Relaxed structures from a DFT study of the aqueous equilibrium [Hf(OH)4(H2O)2] + C2H4O3 ⇌ [Hf(C2H2O3)(OH)2(H2O)3] + H2O; ligand, in any protonation state: glycolate

They can include metastable forms and fragments. Learned potentials proposed many of the starting structures.

A dissolved species (2 C, 10 H, 1 Hf and 8 O atoms, singlet), relaxed in B3LYP-D4 in a continuum of water:
21
pbc="F F F"
Hf -1.462 -0.55 0.133
O 1.856 0.975 0.033
C 2.499 0.03 -0.819
C 1.556 -1.08 -1.273
O 0.347 -1.088 -0.842
O 2.016 -1.932 -2.042
H 2.888 0.526 -1.723
H 3.346 -0.447 -0.298
O 0.098 -0.08 1.807
O -0.708 1.507 -0.627
O -1.792 -2.314 1.037
O -2.774 0.543 1.195
O -2.549 -0.872 -1.525
H -3.43 -0.517 -1.706
H -2.809 1.505 1.278
H -0.193 0.526 2.507
H 0.269 1.557 -0.482
H -1.443 -2.588 1.896
H 2.492 1.664 0.284
H 0.884 0.339 1.378
H -1.093 2.295 -0.211

A dissolved species (2 C, 8 H, 1 Hf and 7 O atoms, singlet), relaxed in B3LYP-D4 in a continuum of water:
18
pbc="F F F"
Hf 0.195 -0.74 0.29
O -1.419 0.064 1.195
C -1.647 1.446 1.223
C -0.561 2.188 0.437
O 0.347 1.416 -0.071
O -0.576 3.418 0.32
H -1.643 1.84 2.257
H -2.627 1.706 0.782
O 1.373 -0.977 1.889
O 2.154 -0.819 -0.876
O -0.486 -2.619 0.08
O -0.542 -0.555 -1.877
H 2.256 -1.369 1.911
H 2.199 -0.435 -1.768
H 2.971 -0.558 -0.421
H -1.193 -2.943 -0.494
H -0.473 -1.306 -2.489
H -0.328 0.243 -2.388

A dissolved species (2 C, 8 H, 1 Hf and 7 O atoms, singlet), relaxed in B3LYP-D4 in a continuum of water:
18
pbc="F F F"
Hf -0.488 -0.867 0.594
O 0.678 -0.131 -1.262
C 0.374 1.142 -1.838
C -0.846 1.704 -1.122
O -1.342 2.768 -1.496
O -1.285 0.995 -0.133
H 1.218 1.837 -1.706
H 0.156 1.039 -2.912
O -1.455 -0.97 2.353
O 0.951 0.674 1.628
O -1.777 -1.994 -0.442
O 1.043 -2.136 0.812
H 1.913 -2.117 0.393
H 0.568 1.517 1.919
H -1.153 -0.522 3.155
H -1.619 -2.867 -0.826
H 1.489 0.353 2.371
H 1.575 -0.425 -1.487

A dissolved species (2 C, 10 H, 1 Hf and 8 O atoms, singlet), relaxed in B3LYP-D4 in a continuum of water:
21
pbc="F F F"
Hf -0.099 -0.394 -0.35
O 0.305 0.225 1.586
C 1.591 0.521 2.032
C 2.607 0.236 0.931
O 2.072 -0.162 -0.178
O 3.824 0.382 1.102
H 1.871 -0.078 2.92
H 1.699 1.586 2.321
O -0.101 -2.378 -0.015
O -0.539 1.848 -0.702
O 0.522 -0.359 -2.314
O -2.111 -0.236 0.854
O -1.984 -0.664 -1.737
H -0.14 -3.026 -0.732
H -1.017 2.348 -0.021
H -0.891 2.142 -1.558
H 1.465 -0.219 -2.47
H -1.854 -0.159 1.789
H -2.741 -0.974 0.801
H -1.706 -0.521 -2.657
H -2.774 -0.116 -1.601

A dissolved species with 12 outer waters (2 C, 32 H, 1 Hf and 19 O atoms, singlet), relaxed in B3LYP-D4 in a continuum of water:
54
pbc="F F F"
Hf -1.528 -0.469 -0.935
O -0.171 0.594 -2.429
C -0.583 1.815 -3.022
C -1.931 2.215 -2.437
O -2.467 3.274 -2.774
O -2.435 1.375 -1.595
H 0.147 2.617 -2.822
H -0.69 1.704 -4.113
O -2.854 -0.89 0.518
O -0.498 0.949 0.538
O -2.399 -1.574 -2.409
O 0.038 -1.704 -0.665
H 0.939 -1.511 -1.006
H -1.055 1.74 0.797
H -2.679 -0.96 1.484
H -3.268 -1.39 -2.791
H -0.23 0.51 1.402
H 0.447 0.053 -3.025
O -0.639 -2.781 -4.073
H -0.46 -3.658 -3.7
H -1.318 -2.377 -3.468
O 0.175 -0.254 2.805
H 0.896 0.189 3.318
H 0.528 -1.131 2.517
O -4.353 1.385 1.033
H -4.808 1.202 1.868
H -3.884 0.542 0.807
O 0.974 -2.594 1.674
H 0.541 -2.362 0.804
H 0.606 -3.448 1.946
O 2.279 0.944 4.074
H 2.879 0.941 3.287
H 2.131 1.88 4.277
O -2.118 2.952 1.223
H -2.976 2.455 1.226
H -1.989 3.245 2.138
O 2.117 1.48 -0.262
H 1.162 1.393 -0.032
H 2.205 2.329 -0.721
O 3.628 -2.006 1.027
H 3.737 -1.094 1.378
H 2.738 -2.288 1.337
O 1.368 -0.939 -3.831
H 1.95 -1.175 -3.077
H 0.731 -1.691 -3.93
O 3.753 0.706 1.787
H 3.209 1.077 1.047
H 4.617 1.142 1.723
O 2.691 -1.016 -1.396
H 2.551 -0.091 -1.094
H 3.111 -1.461 -0.622
O -2.411 -0.963 3.271
H -2.926 -0.247 3.673
H -1.48 -0.634 3.253

A dissolved species with 12 outer waters (2 C, 32 H, 1 Hf and 19 O atoms, singlet), relaxed in B3LYP-D4 in a continuum of water:
54
pbc="F F F"
Hf -0.449 -0.316 -0.21
O 0.398 0.755 -2.015
C -0.299 1.849 -2.591
C -1.487 2.196 -1.709
O -2.203 3.169 -1.966
O -1.675 1.409 -0.701
H 0.353 2.733 -2.678
H -0.673 1.592 -3.595
O -1.287 -0.836 1.57
O 0.718 1.199 0.982
O -1.578 -1.578 -1.295
O 1.258 -1.43 -0.355
H 1.384 -1.967 -1.153
H 0.135 1.819 1.513
H -1.006 -0.413 2.411
H -2.536 -1.698 -1.339
H 1.324 0.782 1.651
H 0.88 0.185 -2.723
O -3.953 -0.455 1.961
H -4.132 -0.707 2.879
H -2.997 -0.678 1.815
O 1.512 -0.741 -3.75
H 2.457 -0.877 -3.49
H 1.043 -1.594 -3.57
O 2.093 -0.086 2.936
H 2.976 0.149 3.256
H 2.131 -1.046 2.663
O -3.341 2.222 1.391
H -2.862 2.005 0.562
H -3.658 1.342 1.698
O -0.871 2.639 2.592
H -1.784 2.537 2.228
H -0.797 1.93 3.267
O -0.074 -2.901 -3.151
H 0.321 -3.67 -2.716
H -0.656 -2.483 -2.465
O -0.391 0.297 3.995
H 0.568 0.148 3.816
H -0.573 -0.093 4.862
O 1.969 -2.606 2.003
H 1.764 -2.268 1.097
H 1.101 -2.959 2.305
O 4.128 -0.915 -2.96
H 4.056 -0.679 -2
H 4.505 -1.808 -2.973
O -0.688 -3.356 2.475
H -1.013 -3.389 3.387
H -0.98 -2.474 2.131
O 3.676 -0.175 -0.364
H 4.228 -0.607 0.304
H 2.787 -0.605 -0.281
O -1.619 4.795 -4.143
H -2.343 5.438 -4.183
H -1.837 4.223 -3.372

A dissolved species with 12 outer waters (2 C, 32 H, 1 Hf and 19 O atoms, singlet), relaxed in B3LYP-D4 in a continuum of water:
54
pbc="F F F"
Hf -0.332 0.508 0.963
O -1.988 1.289 1.884
C -2.387 2.616 1.686
C -1.382 3.363 0.807
O -0.371 2.64 0.431
O -1.541 4.546 0.496
H -2.47 3.166 2.642
H -3.375 2.676 1.192
O 1.081 0.623 2.4
O 1.321 0.209 -0.531
O -0.866 -1.397 1.294
O -1.491 0.364 -0.97
H 1.671 -0.152 2.526
H 1.338 0.794 -1.345
H 2.263 0.165 -0.197
H -1.649 -1.854 0.922
H -1.53 -0.481 -1.492
H -1.458 1.118 -1.608
O -2.939 -2.838 0.071
H -2.553 -2.626 -0.807
H -2.476 -3.663 0.349
O -1.529 -2.023 -2.198
H -0.571 -2.262 -2.123
H -1.758 -2.094 -3.137
O -1.315 -5.001 0.773
H -1.492 -5.428 1.625
H -0.469 -4.511 0.905
O 0.939 -3.339 1.021
H 1.167 -3.21 0.076
H 0.285 -2.602 1.18
O 1.394 1.847 -2.611
H 0.46 2.123 -2.767
H 1.719 1.503 -3.456
O 1.993 3.689 -0.486
H 2.082 3.159 -1.3
H 1.095 3.434 -0.168
O -1.28 2.512 -2.64
H -1.464 3.339 -2.163
H -1.819 2.552 -3.446
O 2.82 -1.663 2.369
H 2.24 -2.304 1.903
H 3.292 -1.186 1.656
O 3.808 0.106 0.422
H 3.768 0.987 0.886
H 4.554 0.147 -0.194
O -4.124 -0.451 1.315
H -3.738 -1.258 0.925
H -3.352 0.127 1.517
O 3.139 2.371 1.705
H 2.796 2.884 0.936
H 2.358 1.85 2.017
O 1.111 -2.383 -1.631
H 1.779 -2.518 -2.32
H 1.247 -1.465 -1.305

A dissolved species with 12 outer waters (2 C, 32 H, 1 Hf and 19 O atoms, singlet), relaxed in B3LYP-D4 in a continuum of water:
54
pbc="F F F"
Hf 0.507 -0.28 0.788
O -1.02 0.534 1.866
C -1.195 1.917 1.997
C -0.105 2.65 1.222
O 0.774 1.891 0.674
O -0.091 3.893 1.136
H -1.139 2.24 3.052
H -2.176 2.243 1.606
O 1.69 -0.806 2.333
O 2.358 -0.267 -0.419
O -0.333 -2.136 0.503
O -0.408 0.092 -1.236
H 2.55 -1.242 2.258
H 2.315 -0.074 -1.401
H 2.96 -1.06 -0.304
H -1.092 -2.199 -0.098
H -0.205 -0.641 -1.891
H -0.196 0.948 -1.7
O 1.391 -3.582 -1.007
H 1.183 -4.528 -0.995
H 0.766 -3.153 -0.363
O 0.134 -1.914 -2.91
H -0.785 -2.28 -2.935
H 0.635 -2.555 -2.357
O -3.284 -0.997 1.821
H -2.501 -0.397 1.897
H -2.924 -1.861 2.115
O 0.344 2.26 -2.631
H 0.597 3.098 -2.158
H -0.233 2.529 -3.361
O -3.127 -0.755 -0.949
H -3.247 -0.916 0.018
H -2.253 -0.318 -1.013
O -2.475 -2.765 -2.692
H -2.776 -2.117 -2.004
H -2.522 -3.632 -2.261
O 1.003 4.539 -1.311
H 1.964 4.64 -1.241
H 0.694 4.376 -0.387
O -1.987 5.38 2.499
H -1.304 4.857 2.018
H -1.554 6.222 2.702
O 3.741 -2.513 -0.141
H 2.982 -3.05 -0.48
H 4.452 -2.631 -0.79
O -1.726 -3.254 2.58
H -1.99 -4.145 2.306
H -1.131 -2.929 1.858
O 1.829 1.319 4.111
H 1.789 0.565 3.476
H 1.737 2.106 3.554
O 2.189 0.208 -3.045
H 1.576 -0.512 -3.286
H 1.616 1.008 -3.022

A dissolved species with 12 outer waters (2 C, 34 H, 1 Hf and 20 O atoms, singlet), relaxed in B3LYP-D4 in a continuum of water:
57
pbc="F F F"
Hf 0.239 0.575 -0.497
O 0.748 0.95 1.482
C 2.066 1.026 1.935
C 3.012 0.671 0.801
O 2.441 0.526 -0.339
O 4.235 0.524 0.993
H 2.251 0.333 2.776
H 2.328 2.042 2.289
O 0.34 -1.472 -0.614
O -0.514 2.702 -0.359
O 0.927 1.224 -2.368
O -1.707 0.144 0.642
O -1.587 0.35 -1.918
H 0.655 -1.882 -1.452
H -1.249 2.895 0.279
H -0.736 3.11 -1.232
H 1.88 1.389 -2.406
H -1.705 0.344 1.609
H -2.034 -0.776 0.516
H -1.425 0.311 -2.879
H -2.353 0.957 -1.736
O 1.173 -2.423 1.792
H 1.029 -3.381 1.774
H 0.901 -2.107 0.889
O 1.056 -2.478 -3.118
H 0.616 -1.774 -3.652
H 0.576 -3.292 -3.329
O -1.277 1.019 3.173
H -1.172 0.114 3.555
H -0.426 1.129 2.664
O 5.703 -0.326 -1.18
H 5.148 -0.018 -0.423
H 5.065 -0.681 -1.817
O -0.137 -0.26 -4.273
H 0.383 0.354 -3.68
H -0.013 0.064 -5.177
O -0.561 3.412 -2.972
H -1.343 3.137 -3.473
H 0.014 2.603 -2.927
O -0.721 -1.637 3.779
H -1.514 -2.113 3.439
H -0.029 -1.837 3.11
O 3.954 -2.205 2.2
H 2.984 -2.248 2.042
H 4.213 -1.329 1.863
O -3.642 1.942 -1.139
H -3.81 2.73 -1.677
H -3.363 2.288 -0.266
O -2.027 -2.517 0.041
H -2.551 -2.706 -0.751
H -1.117 -2.257 -0.278
O -2.877 -2.971 2.624
H -2.615 -2.84 1.683
H -3.706 -2.478 2.723
O -2.581 2.951 1.374
H -2.818 3.808 1.76
H -2.328 2.379 2.126

A dissolved species with 12 outer waters (2 C, 34 H, 1 Hf and 20 O atoms, singlet), relaxed in B3LYP-D4 in a continuum of water:
57
pbc="F F F"
Hf -0.164 -0.117 -0.415
O 0.649 0.211 1.518
C 2.022 0.394 1.728
C 2.777 0.055 0.459
O 2.031 -0.213 -0.546
O 4.025 0.054 0.414
H 2.401 -0.243 2.548
H 2.262 1.441 1.997
O -0.342 -2.131 -0.356
O -0.487 2.102 -0.469
O 0.277 0.109 -2.442
O -1.986 -0.027 1.08
O -2.218 -0.191 -1.526
H -0.555 -2.639 -1.171
H -1.079 2.604 0.164
H -0.642 2.462 -1.379
H 1.208 0.092 -2.75
H -1.793 0.5 1.895
H -2.205 -0.948 1.375
H -2.223 -0.363 -2.492
H -2.915 0.463 -1.313
O -2.144 3.341 1.212
H -1.888 2.814 2.002
H -2.944 2.898 0.863
O -0.966 -3.496 -2.73
H -1.204 -2.726 -3.298
H -1.788 -4 -2.633
O -1.448 -1.092 -3.994
H -1.483 -0.786 -4.912
H -0.677 -0.621 -3.555
O -3.923 1.526 -0.092
H -4.867 1.342 0.027
H -3.45 0.891 0.491
O 2.799 0.137 -3.699
H 3.598 -0.051 -3.146
H 2.801 -0.553 -4.379
O -2.065 -2.677 1.596
H -2.776 -3.295 1.374
H -1.444 -2.652 0.813
O -1.05 1.607 3.068
H -1.125 1.121 3.921
H -0.275 1.198 2.603
O 5.454 0.554 2.726
H 4.956 0.379 1.893
H 6.386 0.539 2.463
O -0.639 2.544 -3.135
H -0.319 1.606 -3.042
H -1.534 2.472 -3.498
O -0.047 -1.752 3.334
H 0.187 -1.066 2.661
H -0.783 -2.238 2.913
O -1.071 -0.1 5.251
H -0.73 -0.786 4.618
H -1.954 -0.407 5.505
O 4.993 -0.363 -2.109
H 4.676 -0.204 -1.183
H 5.704 0.28 -2.247
